Relaxed structures: amorphous La50Zr36Ta14 oxide

A learned potential made each cell by melting and quenching, and DFT then relaxed it at 0 K.

A cell of the glass, with its volume free (La17O64Ta5Zr13), relaxed in r2SCAN+rVV10:
99
Lattice="11.2305 0 0 0 11.2305 0 0 0 11.2305" pbc="T T T"
O 8.49 1.425 0.237
O 4.663 5.929 0.174
O 2.097 7.617 0.299
O 4.628 8.888 0.414
O 2.676 10.696 0.428
O 0.022 0.193 0.546
O 1.957 4.737 0.532
Zr 0.962 9.311 0.485
O 7.291 7.672 0.572
La 1.681 2.176 0.727
Ta 0.185 5.503 0.797
O 10.241 8.726 0.858
Ta 6.387 9.384 0.948
O 7.284 4.135 0.976
Zr 6.555 1.973 1.223
O 10.699 3.786 1.21
O 9.529 6.076 1.246
Zr 6.396 5.917 1.349
O 5.679 0.041 1.393
O 4.803 2.874 1.513
Zr 3.041 6.204 1.763
O 7.929 9.768 2.108
La 9.6 0.167 2.237
Zr 3.525 9.714 2.172
O 0.788 6.497 2.275
Zr 9.149 7.858 2.384
O 1.453 9.612 2.379
O 4.938 5.625 2.725
O 5.563 9.013 2.799
O 7.612 1.62 2.907
O 3.252 7.821 2.93
O 2.035 2.358 3.047
La 8.97 4.548 3.045
O 7.467 6.527 2.988
O 2.482 5.107 3.388
O 9.938 9.244 3.619
La 4.076 3.398 3.718
O 9.963 6.538 3.872
O 3.481 10.736 3.863
La 6.422 10.895 4.022
O 10.765 0.955 4.171
O 10.781 4.035 4.461
Zr 0.931 6.127 4.453
La 5.007 7.28 4.529
La 0.932 10.072 4.497
Zr 0.899 2.393 4.676
O 5.005 1.375 5.117
O 0.695 7.885 5.196
O 2.048 1.005 5.636
O 7.955 10.202 5.637
O 2.986 6.393 5.707
La 9.403 7.966 5.734
O 5.074 9.804 5.719
O 2.509 3.664 5.766
O 5.27 4.703 5.787
Ta 3.681 11.165 5.938
O 8.492 2.813 5.992
O 6.683 7.455 6.106
O 8.519 5.464 6.246
O 0.107 5.563 6.314
Ta 9.902 4.088 6.392
O 10.695 9.93 6.434
La 9.412 0.614 6.547
O 2.402 9.801 6.485
O 11.125 2.532 6.609
Ta 3.567 4.98 6.809
La 6.105 2.468 6.928
Zr 6.847 5.873 7.481
La 6.479 9.355 7.533
O 4.032 0.694 7.627
O 7.013 0.514 7.818
Zr 0.856 9.305 7.769
O 4.232 3.356 7.901
O 10.487 7.731 7.934
La 1.978 2.299 8.014
O 4.792 6.015 8.091
O 0.87 0.195 8.274
O 10.15 4.477 8.256
O 2.183 4.893 8.281
Zr 0.488 6.061 8.267
O 1.819 7.597 8.386
O 6.988 4.167 8.667
O 7.497 7.312 8.671
O 4.533 9.351 8.77
O 9.269 1.66 8.873
O 9.174 10.377 9.23
Zr 7.713 0.575 9.7
La 3.75 7.495 9.696
Zr 10.824 0.417 9.776
O 0.348 9.522 9.791
O 0.275 2.343 10.026
La 9.273 8.115 9.972
La 4.774 3.823 10.091
La 4.301 11.228 10.077
O 3.152 2.123 10.175
La 9.284 3.578 10.199
O 10.948 6.027 10.233
O 6.08 1.769 10.332
O 6.805 10.09 10.414

A cell of the glass, with its volume free (La19O67Ta5Zr13), relaxed in r2SCAN+rVV10:
104
Lattice="11.4933 0 0 0 11.4933 0 0 0 11.4933" pbc="T T T"
La 8.159 6.814 0.122
La 4.786 5.115 0.272
La 2.09 7.791 0.297
O 4.358 9.419 0.507
O 0.322 1.375 0.637
O 8.72 4.288 0.807
O 8.787 1.624 0.903
O 11.365 5.289 0.855
O 9.727 9.626 0.884
La 0.272 10.639 1.006
O 7.285 8.786 1.207
Ta 4.425 11.149 1.477
O 6.397 11.477 1.494
O 6.399 6.139 1.595
O 2.472 11.124 1.623
La 10.789 2.991 1.908
O 6.438 3.026 2.073
O 3.42 7.003 2.065
O 3.969 4.208 2.211
O 9.198 6.984 2.221
O 4.063 1.431 2.304
O 0.797 8.022 2.415
La 5.424 8.152 2.534
Zr 7.595 1.274 2.648
Zr 11.092 6.304 2.634
Zr 8.757 9.167 2.653
O 8.887 11.2 2.999
La 7.811 4.87 3.064
O 1.419 5.084 3.111
Ta 4.81 2.946 3.249
O 4.518 10.366 3.29
O 0.313 10.657 3.45
O 0.64 2.15 3.608
O 10.213 4.79 3.597
O 8.828 2.454 3.781
La 2.415 0.392 3.91
Zr 2.59 6.688 3.913
O 7.089 9.092 3.938
O 6.134 1.449 4.137
O 9.801 8.461 4.274
O 3.274 2.6 4.493
Zr 0.292 8.906 4.5
Zr 1.591 3.706 4.583
O 5.676 4.092 4.664
O 0.394 6.769 4.716
O 4.792 6.999 4.771
La 10.33 0.579 4.906
O 2.275 8.461 5.028
O 8.036 5.616 5.247
O 2.961 5.213 5.263
La 5.884 10.914 5.307
O 8.173 0.177 5.717
La 7.837 7.864 5.73
O 3.796 0.331 5.942
La 7.346 2.744 5.931
O 0.212 3.698 6.04
La 10.289 5.497 6.017
Zr 4.911 5.48 6.103
O 11.185 10.032 6.06
O 1.105 0.9 6.188
O 6.749 9.396 7.154
Ta 2.641 0.837 7.322
O 6.35 1.163 7.304
O 6.426 6.67 7.355
O 9.507 7.438 7.383
La 2.381 7.939 7.417
O 10.217 0.717 7.464
O 8.814 4.028 7.495
O 5.995 4.063 7.503
O 3.632 5.827 7.688
O 2.224 10.325 7.661
O 2.638 2.761 7.789
Zr 0.17 10.644 7.941
La 8.139 11.243 7.963
La 11.329 2.638 8.082
O 0.318 8.509 8.235
Zr 7.405 5.178 8.486
O 0.691 5.486 8.496
O 3.796 0.493 8.873
O 1.068 0.811 8.922
Zr 6.205 8.269 8.854
O 4.174 8.507 8.904
Zr 2.615 4.634 9.012
Ta 10.098 8.05 9.087
La 5.527 2.077 9.207
O 10.1 10.053 9.213
O 9.307 5.973 9.566
O 8.223 8.501 9.731
O 6.064 10.15 9.762
O 7.749 1.323 9.965
O 6.366 6.515 9.978
Zr 3.9 10.253 9.979
O 10.021 3.333 10.115
O 3.884 3.492 10.233
O 1.096 3.624 10.154
O 6.976 3.915 10.181
Zr 11.17 5.222 10.301
O 2.836 6.027 10.549
O 11.171 7.359 10.568
O 2.007 9.905 10.663
La 2.224 1.679 10.887
Ta 8.438 2.909 10.982
O 4.371 0.518 11.212
La 7.851 10.612 11.294

A cell of the glass, with its volume free (La17O64Ta5Zr13), relaxed in r2SCAN+rVV10:
99
Lattice="11.4177 0 0 0 11.4177 0 0 0 11.4177" pbc="T T T"
La 4.256 4.239 0.12
O 9.9 7.072 0.067
O 8.698 9.812 0.394
O 8.589 3.515 0.522
O 2.905 1.947 0.604
O 6.385 0.231 0.82
Ta 7.233 1.889 0.753
La 1.114 7.725 1.01
La 8.112 5.798 1.079
Zr 4.7 7.785 1.181
La 10.708 11.082 1.426
O 6.087 3.036 1.816
O 4.765 9.831 1.763
O 8.635 1.149 1.941
O 6.844 7.696 1.897
O 4.832 5.904 2.208
O 2.956 7.989 2.198
La 10.33 3.086 2.274
La 7.182 10.043 2.268
O 9.977 5.383 2.722
O 0.796 9.836 2.797
O 11.312 1.106 3.235
O 0.803 6.817 3.173
O 3.329 4.024 3.375
Zr 5.325 4.07 3.397
O 7.251 5.081 3.377
La 3.316 10.014 3.648
O 9.524 10.442 3.632
O 4.108 1.008 3.782
Zr 6.46 6.894 3.817
O 6.963 0.107 3.937
O 0.422 3.902 3.948
O 4.936 8.219 3.895
La 2.074 2.123 4.022
O 8.925 2.806 4.033
La 3.063 6.409 4.031
Ta 11.18 5.629 4.192
Zr 8.844 0.871 4.393
Zr 11.414 10.477 4.592
O 5.808 2.996 4.971
O 5.204 5.735 5.004
Zr 5.601 0.949 5.162
O 7.395 7.928 5.195
O 1.761 11.257 5.152
O 9.961 6.038 5.564
O 2.786 8.307 5.588
La 7.85 3.947 5.692
O 4.654 10.599 5.653
O 1.263 5.901 5.765
O 11.201 8.884 5.824
O 10.371 0.553 5.921
O 7.668 1.305 6.027
La 5.205 8.485 6.289
O 1.838 2.438 6.403
O 9.981 3.453 6.536
Zr 1.26 7.743 6.826
La 9.073 8.137 6.797
O 4.875 1.48 7.106
Zr 11.39 2.078 7.123
La 2.978 11.415 7.277
O 8.283 5.815 7.367
O 7.316 9.701 7.47
Zr 10.268 5.154 7.697
La 2.582 4.446 7.829
O 10.975 7.014 7.955
La 8.273 0.48 8.09
O 2.591 6.774 8.186
O 1.705 9.286 8.201
O 7.117 2.739 8.32
O 0.399 3.858 8.277
O 4.356 9.726 8.362
O 0.971 0.686 8.495
O 5.391 7.478 8.512
O 10.071 1.838 8.763
O 4.752 3.948 8.833
Ta 5.419 2.111 8.855
La 6.665 5.538 8.964
O 10.089 9.789 9.052
Zr 6.252 9.398 9.191
O 6.157 0.108 9.312
O 3.486 1.347 9.407
O 9.256 4.619 9.494
Zr 3.402 8.181 9.455
O 7.902 8.047 9.624
Zr 0.669 10.353 9.644
O 2.382 3.973 10.178
Ta 9.603 2.927 10.253
Zr 1.748 2.084 10.459
O 8.362 1.454 10.567
Ta 9.45 8.661 10.583
O 2.412 9.569 10.664
O 5.736 2.35 10.81
O 5.139 8.899 10.825
O 0.74 0.346 11.121
O 6.234 5.532 11.155
O 3.349 6.922 11.171
O 11.178 2.855 11.262
O 11.259 9.274 11.265
La 4.254 11.341 11.369

A cell of the glass, with its volume free (La19O67Ta5Zr13), relaxed in r2SCAN+rVV10:
104
Lattice="11.5494 0 0 0 11.5494 0 0 0 11.5494" pbc="T T T"
O 3.73 1.608 0.243
O 6.704 1.366 0.35
O 8.251 10.114 0.403
O 1.668 7.137 0.69
O 5.606 10.282 0.776
Ta 3.085 3.167 1.101
O 7.206 4.646 1.18
O 2.139 9.767 1.227
O 9.078 1.096 1.287
O 9.081 6.772 1.301
Ta 7.532 0.028 1.385
O 3.975 4.796 1.405
O 5.885 7.092 1.481
O 10.924 10.614 1.735
Zr 9.387 8.849 1.787
La 3.877 0.055 2.147
La 11.432 5.744 2.189
La 3.633 7.5 2.23
La 11.287 1.504 2.342
O 1.873 2.777 2.445
Zr 7.366 6.158 2.476
Ta 0.848 9.64 2.605
O 10.336 3.619 2.704
O 6.228 0.201 2.85
O 4.546 2.444 2.834
O 11.034 8.213 2.764
O 8.558 10.542 3.003
O 2.005 5.816 3.346
O 8.068 7.99 3.314
O 4.184 9.694 3.284
O 1.354 11.225 3.441
O 1.826 8.535 3.842
La 6.377 9.536 3.95
Zr 6.163 1.932 4.058
O 8.04 2.386 4.076
La 3.604 4.379 4.133
O 5.321 6.699 4.144
O 7.953 5.228 4.277
O 10.476 5.863 4.277
Zr 9.475 3.85 4.506
O 10.563 1.187 4.575
Zr 9.492 11.009 5.013
O 5.418 0.57 5.396
O 2.682 0.912 5.377
O 5.399 3.267 5.446
La 1.035 6.735 5.362
La 9.069 7.268 5.416
O 10.454 9.329 5.414
La 2.692 10.157 5.465
O 7.668 10.559 5.579
O 11.214 4.015 5.869
O 3.301 6.104 6.006
O 2.65 3.343 6.069
Zr 5.032 7.174 6.055
O 4.732 9.147 6.079
La 0.657 1.835 6.179
Zr 4.111 1.809 6.43
O 7.001 7.961 6.498
O 8.906 3.324 6.725
O 1.605 8.506 6.709
O 10.893 6.651 7.111
O 9.789 11.527 7.054
O 1.186 11.183 7.301
La 6.221 10.672 7.371
La 6.749 3.957 7.495
O 8.439 5.821 7.536
Zr 10.388 4.683 7.639
O 5.616 6.074 7.733
O 6.998 1.467 7.796
La 11.353 9.124 7.787
O 3.995 0.269 7.866
La 3.084 4.743 7.921
Zr 9.053 1.563 7.954
O 4.553 3.018 8.091
O 10.983 2.465 8.159
Ta 7.376 7.298 8.362
O 8.924 8.344 8.59
Zr 2.205 0.068 8.911
O 0.827 4.813 8.853
O 1.807 1.954 9.122
O 5.997 8.48 9.243
O 9.775 4.132 9.596
O 1.041 7.551 9.686
O 6.006 11.014 9.704
O 8.973 1.159 9.869
La 5.363 1.682 9.92
O 0.827 10.358 9.92
Zr 0.197 3.077 10.02
O 6.601 3.634 9.993
O 3.48 5.521 10.057
O 7.557 6.42 10.056
O 3.428 10.325 10.162
La 9.813 6.762 10.54
Ta 5.165 9.585 10.635
Zr 1.602 5.807 10.674
Zr 1.964 8.861 10.907
La 10.276 11.126 10.968
La 5.592 5.658 11.125
O 3.936 8.124 11.231
O 1.929 3.708 11.27
O 11.313 1.753 11.439
O 11.357 5.084 11.426
La 8.426 3.086 11.468
O 10.454 8.708 11.49

A cell of the glass, with its volume free (La17O62Ta5Zr12), relaxed in r2SCAN+rVV10:
96
Lattice="11.0776 0 0 0 11.0776 0 0 0 11.0776" pbc="T T T"
La 6.563 2.21 0.11
O 10.3 3.858 0.109
O 4.587 8.762 0.072
La 7.822 5.712 0.294
Zr 2.504 8.618 0.385
La 2.171 1.71 0.457
La 1.015 5.452 0.591
O 4.504 1.158 0.778
O 3.235 4.071 0.874
Ta 6.396 9.087 1.008
O 2.904 6.783 1.126
Zr 10.052 2.39 1.531
O 6.766 4.147 1.6
La 10.107 8.382 1.747
O 8.115 9.64 1.708
O 0.249 0.968 1.752
O 1.25 9.184 1.837
La 4.711 5.723 2.225
O 6.507 7.416 2.214
O 0.535 3.752 2.344
O 6.74 1.374 2.533
O 8.924 6.1 2.46
O 5.313 10.069 2.493
O 2.794 1.105 2.729
Ta 4.793 1.114 2.699
O 0.433 6.511 2.811
O 4.697 2.925 3.337
O 9.33 3.023 3.309
Zr 10.288 4.941 3.582
O 3.371 8.048 3.59
La 1.149 10.68 3.687
La 2.322 3.273 3.913
La 7.062 3.452 3.936
O 9.165 8.443 3.905
La 7.821 10.703 3.929
Zr 7.707 6.974 3.969
O 3.28 5.377 4.097
Zr 1.84 6.853 4.274
O 6.091 5.702 4.365
Zr 4.558 9.377 4.379
O 4.744 0.42 4.544
O 10.065 10.944 4.581
O 6.52 8.781 4.686
O 8.767 5.181 4.926
O 0.675 4.979 5.001
O 1.391 1.481 5.238
O 0.976 8.483 5.154
O 7.735 1.601 5.397
O 2.912 10.136 5.504
La 10.121 1.691 6.073
O 8.075 7.397 6.081
La 4.67 5.309 6.238
La 10.017 8.978 6.181
Zr 3.245 1.064 6.267
O 3.217 3.219 6.269
O 4.712 8.414 6.292
O 2.494 6.723 6.362
O 6.546 3.807 6.689
O 7.717 10.106 6.662
Ta 6.637 8.527 6.782
Zr 2.57 8.656 6.975
O 5.016 0.864 7.135
Zr 6.773 1.878 7.206
La 1.356 4.837 7.445
La 8.443 5.399 7.364
O 10.522 10.978 7.496
O 10.423 3.652 7.64
O 6.317 6.752 7.801
O 2.487 0.094 7.87
O 8.694 1.69 8.034
O 0.798 8.786 8.021
O 10.701 6.34 8.074
O 8.967 8.321 8.445
O 6.1 9.215 8.539
O 3.929 5.687 8.563
O 3.525 8.501 8.779
Zr 0.762 10.825 9.027
O 6.542 1.174 9.116
Ta 10.586 7.801 9.331
La 8.261 10.524 9.28
Zr 9.721 2.866 9.432
Zr 5.161 7.405 9.418
La 4.568 10.883 9.398
O 8.143 4.212 9.478
O 0.387 1.593 9.724
O 4.434 2.821 9.669
O 1.908 4.345 9.709
Ta 3.811 4.468 10.105
O 10.481 9.668 10.167
O 1.22 7.562 10.373
O 2.312 10.62 10.543
O 6.946 7.857 10.666
O 5.25 5.695 10.755
O 9.898 6.883 10.896
O 8.869 1.649 11.036
O 6.535 10.627 10.98

A cell of the glass, with its volume free (La17O64Ta5Zr13), relaxed in r2SCAN+rVV10:
99
Lattice="11.1698 0 0 0 11.1698 0 0 0 11.1698" pbc="T T T"
O 6.765 9.431 0.038
La 9.21 7.157 0.053
O 9.99 9.625 0.137
O 2.074 9.481 0.304
Zr 5.853 7.605 0.535
O 5.407 5.606 0.63
O 2.319 6.402 0.646
O 3.984 0.539 0.808
La 1.636 1.292 0.791
Zr 3.606 4.738 0.753
Zr 5.578 1.874 1.005
O 7.132 3.33 0.968
O 8.63 0.255 1.129
O 4.343 8.664 1.386
La 9.342 2.823 1.459
O 1.954 3.713 1.525
O 10.361 5.334 1.561
Zr 2.43 8.042 1.713
O 7.014 7.28 2.109
Ta 10.063 10.171 2.072
O 4.601 3.257 2.215
O 10.942 0.711 2.265
O 9.641 8.047 2.326
O 0.685 9.426 2.441
O 5.984 0.895 2.692
La 6.294 5.076 2.886
O 3.749 5.519 2.854
O 2.513 1.539 3.247
Zr 10.518 6.37 3.293
O 1.285 6.992 3.311
La 4.039 10.871 3.281
Zr 2.845 3.552 3.427
O 8.995 10.357 3.613
O 3.004 8.738 3.663
O 9.412 2.547 3.887
O 8.629 5.724 3.873
La 7.829 8.215 4.199
La 7.459 1.009 4.441
Ta 1.054 8.799 4.368
O 1.066 3.522 4.467
O 7.049 3.463 4.527
La 0.145 1.422 4.649
O 6.165 9.991 4.679
O 10.507 8.083 4.808
O 5.942 6.379 4.855
O 1.11 10.584 4.868
Zr 9.01 4.151 5.132
La 3.754 6.878 5.068
O 3.389 4.302 5.337
O 10.807 5.476 5.349
O 3.642 10.986 5.678
O 1.798 8.324 6.034
La 5.629 4.05 6.29
O 5.955 1.342 6.352
Zr 1.334 4.274 6.354
Zr 5.311 10.365 6.445
O 10.236 3.273 6.643
O 8.435 8.953 6.562
O 8.29 0.513 6.692
O 7.91 4.601 6.775
O 10.835 0.315 6.968
O 4.704 8.472 6.957
O 2.252 5.993 7.075
La 11.137 7.161 7.177
La 1.923 10.504 7.214
O 1.994 2.657 7.365
Ta 9.306 10.276 7.611
O 5.243 5.844 7.937
O 9.042 6.435 8.035
La 6.849 7.767 8.148
O 10.95 9.265 8.06
Zr 6.985 1.333 8.17
Ta 9.325 4.568 8.211
O 0.117 4.767 8.285
O 6.249 10.509 8.321
O 5.535 2.918 8.39
Zr 3.551 6.75 8.637
O 3.626 0.62 8.677
O 8.272 2.949 8.715
La 11.028 1.888 8.791
Zr 3.468 2.565 8.923
O 2.336 8.62 8.853
O 8.951 0.455 9.128
O 8.536 9.234 9.222
O 0.926 0.02 9.661
O 3.122 5.142 9.757
O 4.805 7.863 9.826
La 6.578 4.405 10.035
Zr 0.708 9.181 10.024
O 1.898 2.697 10.079
O 9.258 4.819 10.136
O 0.051 7.229 10.111
La 4.254 10.128 10.23
O 7.178 6.739 10.262
O 6.683 0.91 10.446
Ta 8.071 10.66 10.637
La 0.648 4.873 10.73
O 4.526 3.126 10.781
O 10.8 2.511 11.091
